Relaxed structures from a DFT study of interstitial C in Ga2O3 (C2/m)

They can include metastable forms and reference structures, such as a clean host or a free molecule. Learned potentials proposed many of the starting structures, and made any amorphous part.

A periodic cell (CGa68O102, charge +2), relaxed in HSE06:
171
Lattice="-3.3507 -4.5598 -11.2842 -1.3888 -12.1593 5.641 -10.8679 6.0797 -5.6454" pbc="T T T"
Ga -13.504 1.502 -15.29
Ga -13.499 -1.529 -15.236
O -13.075 -4.568 -13.497
O -13.051 -1.526 -13.472
O -13.064 1.512 -13.516
Ga -10.159 -0.024 -12.953
Ga -10.148 -3.063 -12.941
O -9.164 -1.541 -12.652
Ga -13.408 -6.085 -12.354
Ga -13.4 -3.051 -12.336
Ga -13.425 -0.005 -12.349
Ga -7.296 -4.443 -12.152
O -11.498 -6.077 -11.673
O -11.5 -3.057 -11.663
O -11.514 -0.01 -11.667
O -5.411 -4.585 -11.591
O -13.559 -7.596 -10.962
O -7.462 -6.059 -10.986
O -13.568 -4.566 -10.934
O -7.447 -3.001 -10.869
O -13.568 -1.523 -10.929
Ga -11.667 -7.592 -10.275
Ga -11.676 -4.55 -10.273
Ga -11.696 -1.509 -10.252
Ga -11.711 1.469 -10.334
Ga -11.659 -10.64 -10.232
Ga -5.541 -3.02 -10.192
Ga -5.588 -6.096 -10.108
O -9.756 -7.589 -9.938
O -9.758 -4.533 -9.939
O -9.791 -1.482 -9.915
O -9.844 1.57 -9.887
O -3.661 -6.097 -9.845
Ga -8.81 -9.124 -9.596
Ga -8.796 -6.063 -9.631
Ga -8.815 -2.997 -9.59
Ga -8.817 0.045 -9.619
O -12.005 -12.173 -9.08
O -11.98 -9.105 -9.109
O -12.001 -6.066 -9.109
O -12.019 -3.029 -9.113
O -5.904 -1.501 -9.085
O -12.052 0.039 -9.096
O -5.989 -7.594 -8.962
O -5.933 -4.545 -9.046
O -8.306 -12.156 -7.844
O -8.37 -9.107 -7.823
O -8.371 -6.057 -7.849
O -8.355 -3.001 -7.827
O -8.358 0.048 -7.845
Ga -11.508 -9.133 -7.358
Ga -11.524 -6.046 -7.354
Ga -11.533 -2.973 -7.363
Ga -5.436 -10.648 -7.263
Ga -5.451 -4.555 -7.271
Ga -5.473 -1.505 -7.313
Ga -11.606 0.081 -7.313
Ga -5.444 -7.603 -7.224
O -4.466 -3.022 -7.051
O -4.461 -12.182 -7.026
O -10.573 -10.66 -7.001
O -4.449 -9.125 -6.992
O -10.601 -7.582 -6.982
O -4.462 -6.073 -6.996
O -10.596 -4.512 -7.002
O -10.598 -1.441 -7.035
O -10.628 1.621 -7.039
Ga -11.56 3.18 -6.949
Ga -2.556 -3.032 -6.792
O -10.431 4.615 -6.771
Ga -8.651 -13.648 -6.682
Ga -8.666 -10.633 -6.675
Ga -8.675 -7.581 -6.674
Ga -8.677 -4.536 -6.683
Ga -8.694 -1.476 -6.68
Ga -8.684 1.549 -6.666
O -12.892 -9.143 -6.096
O -6.78 -13.682 -6.008
O -6.792 -10.628 -5.989
O -6.805 -7.586 -5.963
O -12.868 -6.029 -5.994
O -6.805 -4.552 -5.999
O -6.793 -1.508 -6
O -6.779 1.516 -5.982
O -2.724 -1.459 -5.473
O -8.85 -12.139 -5.269
O -8.854 -9.106 -5.261
O -8.854 -6.064 -5.275
O -2.711 -4.575 -5.323
O -8.862 -3.034 -5.274
O -8.849 0.013 -5.281
O -8.805 3.015 -5.244
Ga -12.984 -7.611 -4.913
Ga -6.953 -12.135 -4.591
Ga -6.964 -9.103 -4.573
Ga -6.952 -6.069 -4.576
Ga -6.969 -3.043 -4.597
Ga -6.942 -0.004 -4.596
Ga -6.919 3.015 -4.57
O -5.021 -15.214 -4.312
O -5.039 -12.149 -4.282
O -5.043 -9.112 -4.261
O -5.033 -6.071 -4.263
O -5.038 -3.074 -4.31
O -11.18 -1.526 -4.279
O -11.201 -7.599 -4.23
O -11.229 -4.589 -4.241
Ga -4.044 -1.567 -4.184
O -5.001 -0.03 -4.23
O -11.17 1.527 -4.246
Ga -4.046 -13.674 -4.044
Ga -4.048 -10.63 -4
Ga -10.176 -9.11 -3.955
Ga -4.048 -7.593 -3.995
Ga -10.175 -6.086 -3.975
Ga -4.017 -4.571 -3.967
Ga -10.201 -3.049 -3.984
Ga -10.188 -0.004 -3.983
O -1.524 -2.862 -3.744
O -7.305 -10.623 -3.434
O -7.297 -7.584 -3.417
O -7.286 -4.549 -3.432
O -7.278 -1.522 -3.443
O -7.258 1.493 -3.422
C -1.803 -2.017 -2.679
O -3.206 -1.863 -2.468
O -3.556 -13.661 -2.282
O -3.594 -10.629 -2.211
O -9.691 -9.109 -2.193
O -3.585 -7.593 -2.222
O -9.69 -6.068 -2.215
O -3.546 -4.59 -2.184
O -9.721 -3.046 -2.225
O -3.537 1.483 -2.163
Ga -6.864 -10.618 -1.663
Ga -6.805 -7.582 -1.659
Ga -6.793 -4.545 -1.671
Ga -6.808 -1.526 -1.677
O -11.974 -4.568 -1.453
O -5.88 -12.14 -1.388
O -5.845 -9.118 -1.359
O -5.82 -6.068 -1.367
O -5.766 -3.021 -1.428
O -5.763 -0.029 -1.413
Ga -3.985 -12.149 -1.128
Ga -3.952 -9.089 -1.093
Ga -10.023 -4.554 -1.059
Ga -9.952 -7.585 -1.032
Ga -3.918 -6.099 -1.036
Ga -3.916 -3.139 -0.957
O -2.037 -9.06 -0.444
O -8.133 -4.536 -0.383
O -8.132 -7.599 -0.345
O -2.047 -6.067 -0.336
O -2.102 -3.074 -0.118
O -4.039 -10.683 0.398
O -4.089 -7.614 0.356
O -10.17 -6.033 0.377
O -4.118 -4.588 0.399
Ga -2.153 -10.463 0.824
Ga -2.212 -7.545 1.047
Ga -2.235 -4.554 1.166
O -6.388 -9.156 1.396
O -6.413 -6.098 1.385
Ga -5.394 -10.668 1.698
Ga -5.423 -7.616 1.667
O -2.55 -9.131 2.157
O -2.57 -6.084 2.25
O -2.745 -12.875 2.535
Ga -2.115 -9.126 3.946
Ga -2.021 -12.195 4.153

A periodic cell (CGa68O102, charge +1, net moment 1 μB), relaxed in HSE06:
171
Lattice="-3.3507 -4.5598 -11.2842 -1.3888 -12.1593 5.641 -10.8679 6.0797 -5.6454" pbc="T T T"
Ga -13.482 1.536 -15.238
O -13.057 -4.555 -13.53
O -13.056 -1.528 -13.511
O -13.043 1.541 -13.45
Ga -10.162 -3.027 -12.991
Ga -10.187 0.003 -12.951
O -9.19 -4.55 -12.66
O -9.192 -1.51 -12.666
Ga -13.39 -6.094 -12.447
Ga -13.431 -3.041 -12.371
Ga -13.385 -0.041 -12.343
O -11.498 -6.089 -11.711
O -11.515 -3.018 -11.704
O -5.399 -4.547 -11.587
O -11.52 0.011 -11.639
O -13.546 -7.668 -11.111
O -13.571 -4.536 -10.963
O -7.451 -6.069 -10.91
O -7.46 -3.041 -10.906
O -13.562 -1.524 -10.933
Ga -11.603 -7.735 -10.51
Ga -11.664 -4.468 -10.419
Ga -11.689 -10.681 -10.25
Ga -5.548 -6.064 -10.211
Ga -5.572 -3.03 -10.21
Ga -11.697 -1.511 -10.23
Ga -11.658 1.493 -10.2
O -9.807 -7.593 -9.904
O -3.627 -6.048 -9.891
O -9.832 -4.591 -9.906
O -9.794 -1.529 -9.93
O -9.768 1.524 -9.931
Ga -8.791 -9.121 -9.622
Ga -8.792 -6.084 -9.622
Ga -8.821 -3.057 -9.638
Ga -8.795 -0.011 -9.638
O -12.374 -6.186 -9.431
O -12.06 -12.166 -9.079
O -12.006 -9.096 -9.147
O -5.89 -7.582 -9.069
O -5.881 -4.54 -9.055
O -12.036 -3.081 -9.114
O -5.887 -1.504 -9.074
O -12.026 -0.013 -9.064
O -12.037 3.028 -9.071
C -12.806 -6.54 -8.304
O -13.923 -7.183 -8.225
O -8.316 -9.124 -7.857
O -8.321 -6.092 -7.857
O -8.346 -3.062 -7.876
O -8.334 -0.018 -7.87
O -8.318 -12.157 -7.843
Ga -5.454 -13.672 -7.29
Ga -5.442 -10.64 -7.301
Ga -11.569 -9.124 -7.348
Ga -5.426 -7.584 -7.301
Ga -5.398 -4.545 -7.297
Ga -11.602 -3.075 -7.325
Ga -5.422 -1.514 -7.31
Ga -11.566 -0.025 -7.289
Ga -11.57 3.02 -7.283
O -4.443 -12.164 -7.008
O -10.586 -10.635 -7.037
O -4.458 -9.116 -7.018
O -10.533 -7.644 -6.956
O -4.422 -6.071 -7.002
O -10.595 -4.597 -7.025
O -4.37 -3.01 -7.049
O -10.593 -1.561 -7.037
O -10.578 1.501 -7.029
O -10.577 4.54 -7.003
Ga -11.535 -6.13 -6.859
Ga -8.677 -13.665 -6.671
Ga -8.667 -10.637 -6.694
Ga -8.627 -7.616 -6.694
Ga -8.648 -4.569 -6.714
Ga -8.676 -1.537 -6.724
Ga -8.663 1.504 -6.718
Ga -2.563 -3.183 -6.486
O -6.771 -13.681 -5.977
O -6.776 -10.642 -6
O -12.936 -9.059 -6.049
O -6.765 -7.595 -6.002
O -6.756 -4.554 -6.027
O -6.767 -1.53 -6.036
O -6.769 1.503 -6.028
O -12.991 -6.035 -5.73
O -8.838 -12.161 -5.286
O -8.814 -9.13 -5.28
O -8.829 -6.075 -5.295
O -8.824 -3.052 -5.327
O -2.734 -1.518 -5.342
O -8.83 -0.013 -5.315
O -8.829 3.027 -5.297
O -2.695 -4.595 -5.208
Ga -6.956 -12.145 -4.598
Ga -6.937 -9.122 -4.588
Ga -6.933 -6.091 -4.612
Ga -6.938 -3.046 -4.637
Ga -6.949 -0.004 -4.637
Ga -6.955 3.038 -4.608
Ga -13.097 -7.583 -4.483
Ga -4.046 -13.64 -4.263
O -5.021 -12.125 -4.275
O -5.022 -9.109 -4.253
O -11.169 -7.587 -4.272
O -5.029 -6.083 -4.266
O -11.164 -4.581 -4.263
O -5.017 -3.045 -4.298
O -11.159 -1.515 -4.289
O -5.028 0.007 -4.299
O -11.16 1.534 -4.283
O -4.999 -15.164 -4.197
Ga -10.174 -3.042 -4.052
Ga -4.021 -10.606 -3.963
Ga -10.165 -9.114 -3.996
Ga -4.028 -7.591 -3.977
Ga -10.14 -6.087 -3.971
Ga -4.064 -1.515 -3.966
Ga -10.171 0.011 -4.023
Ga -10.171 3.053 -4.002
Ga -4.064 -4.569 -3.93
O -7.27 -4.563 -3.479
O -7.265 -1.526 -3.481
O -7.279 1.51 -3.469
O -7.273 -10.641 -3.435
O -7.289 -7.599 -3.44
O -9.686 -3.058 -2.294
O -3.563 -10.63 -2.157
O -9.716 -9.13 -2.22
O -3.548 -7.581 -2.207
O -9.704 -6.116 -2.211
O -3.581 -4.547 -2.178
O -3.599 -1.512 -2.197
O -3.596 1.532 -2.17
Ga -6.81 -10.636 -1.668
Ga -6.824 -7.608 -1.667
Ga -6.769 -4.581 -1.73
Ga -6.79 -1.518 -1.722
O -5.78 -12.166 -1.416
O -5.819 -9.119 -1.371
O -5.814 -6.098 -1.389
O -11.982 -4.56 -1.367
O -5.834 -3.044 -1.374
Ga -10.063 -4.588 -1.146
Ga -3.91 -9.062 -1.031
Ga -10.058 -7.628 -1.043
Ga -3.914 -6.07 -1.032
Ga -3.92 -3.028 -1.022
Ga -3.929 0.008 -1.023
Ga -3.992 -11.999 -0.824
O -8.139 -4.621 -0.463
O -8.166 -7.614 -0.366
O -2.042 -9.122 -0.344
O -2.037 -6.069 -0.349
O -2.04 -3.023 -0.345
O -4.132 -10.57 0.448
O -4.09 -7.583 0.367
O -10.215 -6.08 0.352
O -4.096 -4.544 0.376
Ga -2.195 -7.581 1.041
Ga -2.206 -4.547 1.064
Ga -2.232 -10.623 1.193
O -6.445 -9.094 1.384
O -6.43 -6.078 1.363
Ga -5.495 -10.613 1.723
Ga -5.43 -7.589 1.668
O -2.558 -9.083 2.231
O -2.54 -6.073 2.209
O -2.628 -12.166 2.328
Ga -2.093 -12.177 4.066

A periodic cell (CGa68O102, charge +2), relaxed in HSE06:
171
Lattice="-3.3507 -4.5598 -11.2842 -1.3888 -12.1593 5.641 -10.8679 6.0797 -5.6454" pbc="T T T"
Ga -13.481 1.536 -15.238
O -13.058 -4.557 -13.531
O -13.056 -1.529 -13.511
O -13.047 1.542 -13.449
Ga -10.16 -3.029 -12.992
Ga -10.184 0.003 -12.952
O -9.19 -4.552 -12.66
O -9.193 -1.511 -12.665
Ga -13.39 -6.097 -12.449
Ga -13.43 -3.043 -12.371
Ga -13.384 -0.044 -12.343
O -11.498 -6.09 -11.712
O -11.515 -3.02 -11.707
O -5.398 -4.549 -11.589
O -11.52 0.011 -11.641
O -13.545 -7.671 -11.113
O -13.57 -4.536 -10.963
O -7.45 -6.07 -10.911
O -7.459 -3.042 -10.904
O -13.56 -1.525 -10.932
Ga -11.602 -7.737 -10.51
Ga -11.664 -4.47 -10.422
Ga -11.687 -10.682 -10.251
Ga -5.545 -6.065 -10.212
Ga -5.57 -3.031 -10.212
Ga -11.696 -1.513 -10.231
Ga -11.656 1.49 -10.199
O -9.807 -7.594 -9.904
O -3.623 -6.05 -9.891
O -9.832 -4.593 -9.907
O -9.793 -1.53 -9.932
O -9.767 1.523 -9.933
Ga -8.791 -9.122 -9.623
Ga -8.792 -6.086 -9.623
Ga -8.823 -3.058 -9.639
Ga -8.796 -0.013 -9.639
O -12.384 -6.19 -9.431
O -12.057 -12.167 -9.079
O -12.004 -9.097 -9.146
O -5.884 -7.581 -9.071
O -5.873 -4.54 -9.056
O -12.033 -3.084 -9.115
O -5.881 -1.507 -9.074
O -12.022 -0.014 -9.065
O -12.032 3.028 -9.074
C -12.812 -6.548 -8.303
O -13.932 -7.189 -8.221
O -8.317 -9.125 -7.857
O -8.321 -6.092 -7.858
O -8.347 -3.064 -7.877
O -8.336 -0.02 -7.871
O -8.32 -12.159 -7.842
Ga -5.452 -13.675 -7.292
Ga -5.44 -10.641 -7.302
Ga -11.565 -9.124 -7.349
Ga -5.423 -7.585 -7.302
Ga -5.393 -4.546 -7.298
Ga -11.599 -3.078 -7.326
Ga -5.417 -1.515 -7.311
Ga -11.564 -0.028 -7.289
Ga -11.567 3.019 -7.285
O -4.443 -12.166 -7.008
O -10.586 -10.636 -7.035
O -4.457 -9.117 -7.018
O -10.531 -7.645 -6.954
O -4.42 -6.072 -7.001
O -10.594 -4.601 -7.024
O -4.366 -3.01 -7.049
O -10.593 -1.563 -7.038
O -10.578 1.499 -7.03
O -10.576 4.538 -7.003
Ga -11.535 -6.132 -6.864
Ga -8.677 -13.667 -6.67
Ga -8.667 -10.638 -6.693
Ga -8.625 -7.617 -6.694
Ga -8.646 -4.57 -6.715
Ga -8.675 -1.539 -6.725
Ga -8.662 1.502 -6.718
Ga -2.563 -3.187 -6.481
O -12.937 -9.059 -6.053
O -6.77 -13.683 -5.978
O -6.775 -10.644 -6.001
O -6.763 -7.595 -6.004
O -6.752 -4.553 -6.031
O -6.763 -1.532 -6.039
O -6.766 1.499 -6.031
O -12.991 -6.038 -5.732
O -8.836 -12.163 -5.284
O -8.811 -9.132 -5.278
O -8.825 -6.075 -5.294
O -8.82 -3.052 -5.328
O -2.734 -1.52 -5.345
O -8.827 -0.016 -5.315
O -8.826 3.024 -5.296
O -2.693 -4.595 -5.205
Ga -6.954 -12.147 -4.599
Ga -6.934 -9.125 -4.588
Ga -6.929 -6.093 -4.613
Ga -6.935 -3.048 -4.639
Ga -6.945 -0.005 -4.639
Ga -6.952 3.037 -4.609
Ga -13.091 -7.584 -4.485
Ga -4.045 -13.642 -4.267
O -5.019 -12.127 -4.277
O -5.019 -9.111 -4.254
O -11.165 -7.589 -4.273
O -5.026 -6.085 -4.268
O -11.161 -4.584 -4.265
O -5.011 -3.047 -4.301
O -11.156 -1.517 -4.291
O -5.023 0.006 -4.302
O -11.157 1.532 -4.285
O -4.996 -15.165 -4.199
Ga -10.172 -3.045 -4.055
Ga -4.02 -10.609 -3.964
Ga -10.163 -9.116 -3.996
Ga -4.027 -7.593 -3.977
Ga -10.137 -6.089 -3.971
Ga -4.065 -1.516 -3.968
Ga -10.171 0.009 -4.024
Ga -10.17 3.051 -4.003
Ga -4.064 -4.572 -3.929
O -7.262 -4.565 -3.48
O -7.257 -1.527 -3.483
O -7.273 1.508 -3.471
O -7.268 -10.644 -3.434
O -7.284 -7.602 -3.441
O -9.685 -3.06 -2.296
O -3.565 -10.632 -2.157
O -9.717 -9.132 -2.221
O -3.549 -7.582 -2.208
O -9.704 -6.118 -2.211
O -3.581 -4.548 -2.178
O -3.6 -1.513 -2.201
O -3.597 1.531 -2.17
Ga -6.805 -10.637 -1.668
Ga -6.821 -7.609 -1.667
Ga -6.767 -4.582 -1.73
Ga -6.788 -1.519 -1.723
O -5.776 -12.168 -1.415
O -5.818 -9.121 -1.37
O -5.813 -6.099 -1.388
O -11.983 -4.562 -1.368
O -5.833 -3.045 -1.374
Ga -10.063 -4.59 -1.147
Ga -3.909 -9.062 -1.031
Ga -10.057 -7.63 -1.042
Ga -3.913 -6.071 -1.031
Ga -3.919 -3.029 -1.022
Ga -3.929 0.006 -1.023
Ga -3.989 -11.999 -0.823
O -8.138 -4.621 -0.464
O -8.164 -7.616 -0.368
O -2.036 -6.071 -0.351
O -2.042 -9.124 -0.347
O -2.039 -3.023 -0.348
O -4.13 -10.574 0.449
O -4.088 -7.584 0.367
O -10.213 -6.083 0.354
O -4.094 -4.544 0.376
Ga -2.193 -7.583 1.04
Ga -2.204 -4.549 1.063
Ga -2.229 -10.626 1.192
O -6.443 -9.095 1.383
O -6.428 -6.079 1.362
Ga -5.494 -10.613 1.724
Ga -5.43 -7.59 1.668
O -2.554 -9.086 2.23
O -2.536 -6.075 2.208
O -2.625 -12.17 2.327
Ga -2.091 -12.179 4.064

A periodic cell (CGa68O102), relaxed in HSE06:
171
Lattice="-3.3507 -4.5598 -11.2842 -1.3888 -12.1593 5.641 -10.8679 6.0797 -5.6454" pbc="T T T"
Ga -13.47 1.548 -15.269
O -13.077 -4.566 -13.519
O -13.067 -1.535 -13.507
O -13.046 1.552 -13.477
Ga -10.181 -2.982 -12.951
Ga -10.167 0.132 -12.975
O -9.221 -1.445 -12.661
O -9.2 -4.517 -12.646
Ga -13.411 -6.116 -12.415
Ga -13.374 -0.023 -12.354
Ga -13.417 -3.058 -12.35
O -11.521 -6.088 -11.722
O -11.529 -3.051 -11.662
O -11.516 0.016 -11.667
O -5.407 -4.543 -11.586
O -13.621 -7.682 -11.115
O -7.451 -6.068 -10.904
O -13.585 -4.571 -10.943
O -7.471 -3.039 -10.901
O -13.563 -1.532 -10.933
Ga -11.637 -7.777 -10.472
Ga -11.725 -4.611 -10.301
Ga -11.651 1.509 -10.262
Ga -5.549 -6.056 -10.211
Ga -5.556 -3.015 -10.214
Ga -11.694 -1.551 -10.247
O -9.781 -7.64 -9.906
O -3.625 -6.047 -9.892
O -9.842 -4.626 -9.885
O -9.795 -1.551 -9.921
O -9.766 1.507 -9.928
Ga -8.781 -9.157 -9.619
Ga -8.8 -6.119 -9.612
Ga -8.836 -3.088 -9.633
Ga -8.805 -0.028 -9.631
O -12.285 -6.402 -9.371
O -11.994 -9.27 -9.312
O -12.045 -12.2 -9.101
O -5.872 -7.582 -9.076
O -5.865 -4.528 -9.059
O -12.038 -3.108 -9.095
O -5.888 -1.495 -9.075
O -12.018 -0.019 -9.101
O -12.055 3.011 -9.07
C -12.629 -6.997 -8.133
O -14.097 -7.214 -8.033
O -8.261 -9.122 -7.865
O -8.262 -6.068 -7.866
O -8.334 -3.054 -7.876
O -8.336 -0.02 -7.863
O -8.359 -12.131 -7.83
Ga -11.702 -8.795 -7.514
Ga -5.448 -13.68 -7.275
Ga -5.463 -10.637 -7.304
Ga -5.409 -7.585 -7.306
Ga -5.376 -4.531 -7.303
Ga -11.594 -3.071 -7.314
Ga -5.408 -1.493 -7.312
Ga -11.571 -0.026 -7.324
Ga -11.579 3.007 -7.299
O -10.651 -10.456 -7.096
O -4.363 -2.992 -7.057
O -4.462 -12.157 -7.03
O -4.456 -9.123 -7.019
O -4.416 -6.067 -7.013
O -10.558 -4.555 -6.985
O -10.589 -1.549 -7.046
O -10.582 1.494 -7.031
O -10.596 4.522 -7
Ga -11.544 -6.081 -6.884
O -10.418 -7.563 -6.812
Ga -8.705 -13.647 -6.67
Ga -8.754 -10.588 -6.698
Ga -8.585 -7.598 -6.707
Ga -8.629 -4.563 -6.708
Ga -8.673 -1.536 -6.717
Ga -8.666 1.505 -6.715
Ga -2.531 -3.128 -6.533
O -6.792 -13.679 -5.984
O -6.788 -10.645 -5.999
O -12.941 -9.083 -5.998
O -6.749 -7.587 -6.006
O -6.731 -4.529 -6.034
O -6.757 -1.519 -6.036
O -6.765 1.502 -6.018
O -12.979 -6.014 -5.683
O -8.857 -12.15 -5.284
O -8.791 -9.146 -5.255
O -8.781 -6.023 -5.263
O -2.707 -4.59 -5.251
O -8.809 -3.028 -5.317
O -2.733 -1.519 -5.327
O -8.827 -0.01 -5.302
O -8.827 3.012 -5.299
Ga -6.951 -12.137 -4.611
Ga -6.932 -9.135 -4.587
Ga -6.917 -6.077 -4.607
Ga -6.919 -3.03 -4.638
Ga -6.944 -0.003 -4.619
Ga -6.951 3.009 -4.596
Ga -13.107 -7.596 -4.502
O -5.027 -12.137 -4.278
O -5.018 -9.115 -4.262
O -5.013 -6.081 -4.275
O -11.171 -4.579 -4.255
O -5.002 -3.036 -4.297
O -11.154 -1.516 -4.303
O -5.031 0.003 -4.281
O -11.156 1.533 -4.289
O -4.991 -15.154 -4.215
O -11.184 -7.594 -4.212
Ga -3.994 -13.628 -4.116
Ga -10.175 -3.048 -4.054
Ga -4.028 -10.628 -3.953
Ga -10.177 -9.12 -4.019
Ga -4.027 -7.598 -3.977
Ga -10.144 -6.091 -3.997
Ga -4.044 -4.563 -3.953
Ga -4.045 -1.508 -3.972
Ga -10.174 0.008 -4.011
Ga -10.169 3.055 -4.001
O -7.232 -4.542 -3.488
O -7.254 -1.52 -3.471
O -7.261 -10.645 -3.42
O -7.266 -7.596 -3.449
O -7.28 1.503 -3.443
O -9.712 -3.055 -2.296
O -3.563 -10.575 -2.173
O -9.727 -9.141 -2.23
O -3.558 -7.572 -2.207
O -9.709 -6.121 -2.234
O -3.583 -4.536 -2.19
O -3.607 -1.496 -2.193
O -3.617 1.549 -2.173
Ga -6.792 -10.631 -1.654
Ga -6.807 -7.592 -1.681
Ga -6.762 -4.547 -1.736
Ga -6.805 -1.486 -1.7
O -5.776 -12.152 -1.394
O -5.82 -9.104 -1.368
O -5.809 -6.076 -1.409
O -11.997 -4.58 -1.396
O -5.826 -3.011 -1.376
Ga -10.075 -7.63 -1.072
Ga -10.074 -4.594 -1.145
Ga -3.9 -12.043 -0.954
Ga -3.907 -9.07 -1.024
Ga -3.911 -6.061 -1.039
Ga -3.923 -3.017 -1.025
Ga -3.941 0.023 -1.021
O -8.153 -4.596 -0.532
O -8.16 -7.634 -0.397
O -2.032 -6.066 -0.369
O -2.042 -3.023 -0.351
O -2.035 -9.102 -0.341
O -10.241 -6.13 0.292
O -4.127 -10.586 0.412
O -4.076 -7.59 0.366
O -4.084 -4.55 0.366
Ga -2.187 -7.592 1.034
Ga -8.305 -6.2 0.963
Ga -2.2 -4.549 1.051
Ga -2.255 -10.643 1.21
O -6.383 -6.118 1.308
O -6.433 -9.114 1.376
Ga -5.467 -10.63 1.699
Ga -5.412 -7.616 1.67
O -2.567 -9.089 2.239
O -2.53 -6.075 2.195
O -2.67 -12.185 2.344
Ga -2.104 -12.194 4.062

A periodic cell (CGa68O102, charge +1, net moment 1 μB), relaxed in HSE06:
171
Lattice="-3.3507 -4.5598 -11.2842 -1.3888 -12.1593 5.641 -10.8679 6.0797 -5.6454" pbc="T T T"
Ga -13.526 -1.511 -15.262
Ga -13.504 1.553 -15.219
O -13.061 -4.571 -13.509
O -13.063 -1.569 -13.489
O -13.11 1.451 -13.421
Ga -10.185 -3.052 -12.941
Ga -10.19 -0.021 -12.934
O -9.176 -4.559 -12.659
O -9.194 -1.536 -12.654
Ga -13.365 -6.099 -12.414
Ga -13.415 -3.077 -12.327
Ga -13.408 -0.093 -12.32
O -11.508 -6.086 -11.658
O -5.387 -4.556 -11.645
O -11.527 -3.064 -11.646
O -11.523 -0.03 -11.626
O -13.547 -7.604 -11.05
O -7.427 -6.071 -10.92
O -13.581 -4.583 -10.923
O -7.448 -3.043 -10.916
O -13.577 -1.545 -10.913
Ga -11.647 -7.618 -10.262
Ga -11.671 -10.656 -10.242
Ga -5.532 -6.077 -10.229
Ga -11.696 -4.58 -10.244
Ga -5.584 -3.043 -10.237
Ga -11.684 -1.542 -10.23
Ga -11.644 1.484 -10.175
O -9.754 -7.589 -9.933
O -3.624 -6.053 -9.888
O -9.785 -4.577 -9.909
O -9.777 -1.535 -9.91
O -9.752 1.511 -9.879
Ga -8.797 -9.123 -9.627
Ga -8.767 -6.078 -9.626
Ga -8.798 -3.056 -9.626
Ga -8.793 -0.02 -9.606
O -12.033 -12.165 -9.069
O -11.905 -9.137 -9.09
O -5.886 -7.593 -9.067
O -12.061 -6.119 -9.074
O -5.877 -4.555 -9.07
O -12.031 -3.062 -9.082
O -5.879 -1.506 -9.081
O -12.005 -0.028 -9.055
O -12.032 3.036 -9.06
O -13.946 -8.256 -7.983
O -8.353 -9.111 -7.854
O -8.314 -3.043 -7.861
O -8.321 -12.17 -7.845
O -8.332 -6.082 -7.848
O -8.314 -0.008 -7.841
Ga -5.446 -10.665 -7.282
Ga -11.548 -9.15 -7.281
Ga -5.445 -7.617 -7.29
Ga -11.541 -6.073 -7.304
Ga -5.414 -4.567 -7.299
Ga -11.571 -3.039 -7.311
Ga -5.43 -1.517 -7.306
Ga -11.56 -0.008 -7.279
Ga -11.564 3.04 -7.287
O -4.45 -12.201 -7.014
O -10.578 -10.67 -6.996
O -4.458 -9.143 -7
O -10.594 -7.606 -6.996
O -4.454 -6.101 -6.984
O -10.573 -4.554 -7.021
O -4.396 -3.03 -7.041
O -10.573 -1.53 -7.009
O -10.576 1.517 -7.008
O -10.581 4.565 -7.007
Ga -8.678 -13.683 -6.685
Ga -8.673 -10.632 -6.711
Ga -8.675 -7.598 -6.689
Ga -8.652 -4.555 -6.702
Ga -8.658 -1.527 -6.697
Ga -8.666 1.516 -6.685
Ga -2.585 -3.25 -6.44
O -6.772 -13.684 -6.007
O -6.822 -10.615 -6.023
O -6.793 -7.595 -6.003
O -12.918 -6.079 -6.024
O -6.763 -4.551 -6.014
O -6.76 -1.524 -6.01
O -6.778 1.52 -5.998
O -12.883 -9.195 -5.939
O -8.855 -12.175 -5.281
O -8.848 -9.108 -5.285
O -8.834 -6.065 -5.287
O -8.816 -3.037 -5.305
O -2.695 -1.557 -5.344
O -8.823 -0.005 -5.284
O -8.832 3.04 -5.271
O -2.711 -4.642 -5.17
Ga -7.038 -12.113 -4.591
Ga -6.966 -9.095 -4.6
Ga -13.054 -7.617 -4.588
Ga -6.956 -6.073 -4.599
Ga -6.933 -3.035 -4.605
Ga -6.935 -0.001 -4.6
Ga -6.951 3.038 -4.584
Ga -4.249 -13.565 -4.508
O -5.148 -12.015 -4.395
O -5.047 -15.172 -4.277
O -5.057 -9.083 -4.267
O -11.157 -7.605 -4.265
O -5.056 -6.076 -4.256
O -11.159 -4.564 -4.281
O -5.009 -3.039 -4.295
O -11.158 -1.519 -4.275
O -5.006 -0.007 -4.295
O -11.16 1.525 -4.27
Ga -4.053 -10.586 -3.98
Ga -10.159 -9.122 -3.964
Ga -4.054 -7.58 -3.975
Ga -10.169 -6.085 -3.988
Ga -10.165 -3.041 -4.028
Ga -4.024 -1.523 -3.984
Ga -10.172 0.006 -4.001
Ga -4.087 -4.572 -3.908
O -7.34 -10.602 -3.43
O -7.316 -7.581 -3.435
O -7.272 -4.546 -3.447
O -7.262 -1.519 -3.444
O -7.27 1.508 -3.436
C -3.511 -13.261 -2.576
O -9.677 -3.055 -2.27
O -3.613 -10.527 -2.204
O -9.717 -9.116 -2.189
O -3.577 -7.543 -2.208
O -9.719 -6.093 -2.21
O -3.574 -4.543 -2.168
O -3.57 -1.516 -2.212
O -3.573 1.522 -2.196
Ga -6.846 -10.609 -1.668
Ga -6.846 -7.577 -1.664
Ga -6.818 -4.547 -1.672
Ga -6.806 -1.519 -1.669
O -5.835 -12.138 -1.407
O -5.853 -9.093 -1.367
O -5.84 -6.068 -1.377
O -11.974 -4.544 -1.382
O -5.819 -3.035 -1.383
Ga -3.936 -9.03 -1.054
Ga -10.031 -4.569 -1.102
Ga -3.969 -11.976 -0.963
Ga -10.065 -7.602 -1.028
Ga -3.933 -6.051 -1.02
Ga -3.914 -3.022 -1.024
Ga -3.917 -0.002 -1.046
O -2.042 -9.113 -0.366
O -8.178 -7.59 -0.355
O -8.16 -4.554 -0.38
O -2.036 -6.075 -0.342
O -2.031 -3.03 -0.341
O -4.101 -10.613 0.39
O -4.092 -7.587 0.359
O -10.221 -6.053 0.383
O -4.085 -4.554 0.381
Ga -2.187 -10.634 1.041
Ga -2.195 -7.584 1.037
Ga -2.204 -4.558 1.073
O -6.426 -9.117 1.377
O -6.406 -6.095 1.357
Ga -5.454 -10.633 1.689
Ga -5.427 -7.606 1.666
O -2.545 -12.164 2.193
O -2.569 -9.117 2.168
O -2.54 -6.089 2.221
Ga -2.134 -9.13 3.923
Ga -2.088 -12.158 3.978
